Relaxed structures: I41md NbP(001) on I41/a ZrGeO4(001)

2 cells of NbP(001) on 1 of ZrGeO4(001), with [110] along [100]; the film is strained by +3.2% and +3.2% in the plane and −2.8% along its normal. The learned potential PET-MAD placed the film on the substrate, for up to three pairs of terminations. DFT then relaxed up to 6 Å on each side of the interface, with the rest of the substrate held and the rest of the film rigid, and the same atoms of each slab alone.

The interface (7 Ge, 10 Nb, 28 O, 10 P and 7 Zr atoms), relaxed in r2SCAN+rVV10:
62
Lattice="4.8685 0 0 0 4.8685 0 0 0 44.8" pbc="T T F"
O 1.043 1.234 6.706
O 3.822 3.633 6.706
Ge 0 4.867 7.44
Zr 2.433 2.433 7.668
O 3.622 0.885 8.378
O 1.246 3.982 8.378
O 1.318 1.591 9.408
O 3.55 3.276 9.408
Ge 0 2.434 10.232
Zr 2.434 4.867 10.223
O 4.026 1.128 11.084
O 0.843 3.741 11.083
O 1.594 1.137 12.005
O 3.275 3.732 12.005
Zr 0 0 12.873
Ge 2.434 2.434 12.873
O 3.732 1.594 13.741
O 1.137 3.275 13.741
O 1.137 0.84 14.644
O 3.732 4.028 14.644
Ge 2.434 0 15.511
Zr 0 2.434 15.511
O 3.275 1.297 16.379
O 1.594 3.571 16.379
O 0.84 1.297 17.282
O 4.028 3.571 17.282
Ge 0 0 18.15
Zr 2.434 2.434 18.15
O 3.571 0.84 19.017
O 1.297 4.028 19.017
O 1.29 1.58 19.921
O 3.578 3.29 19.921
Zr 2.434 0.001 20.792
Ge 0 2.435 20.78
O 3.976 1.19 21.658
O 0.893 3.68 21.657
O 1.547 1.116 22.594
O 3.323 3.752 22.594
Ge 2.435 2.434 23.374
Zr 0.001 4.868 23.43
O 3.634 1.53 24.297
O 1.236 3.337 24.298
Nb 3.813 1.078 26.337
Nb 1.058 3.788 26.338
P 1.311 1.297 27.117
P 3.56 3.568 27.117
Nb 0.001 2.433 29.021
Nb 2.436 4.867 29.02
P 2.436 2.433 29.929
P 0.002 4.867 29.908
Nb 1.219 1.215 31.799
Nb 3.653 3.649 31.799
P 3.654 1.216 32.69
P 1.22 3.65 32.69
Nb 0.005 0 34.552
Nb 2.439 2.434 34.552
P 0.006 2.433 35.471
P 2.441 4.867 35.471
Nb 3.659 1.216 37.395
Nb 1.225 3.65 37.395
P 1.224 1.218 38.208
P 3.658 3.653 38.208

The strained slab of I41md NbP(001) alone (10 Nb and 10 P atoms), relaxed in r2SCAN+rVV10:
20
Lattice="4.8685 0 0 0 4.8685 0 0 0 25.6" pbc="T T F"
Nb 3.66 1.207 6.996
Nb 1.226 3.641 6.996
P 1.226 1.207 7.358
P 3.66 3.641 7.358
Nb 0.009 2.424 9.382
Nb 2.443 4.858 9.382
P 2.443 2.424 10.311
P 0.009 4.858 10.311
Nb 1.226 1.207 12.204
Nb 3.66 3.641 12.204
P 3.661 1.207 13.095
P 1.227 3.641 13.095
Nb 2.446 2.426 14.958
Nb 0.012 4.86 14.958
P 0.013 2.425 15.876
P 2.448 4.859 15.876
Nb 3.666 1.207 17.8
Nb 1.232 3.642 17.8
P 1.231 1.21 18.613
P 3.665 3.644 18.613
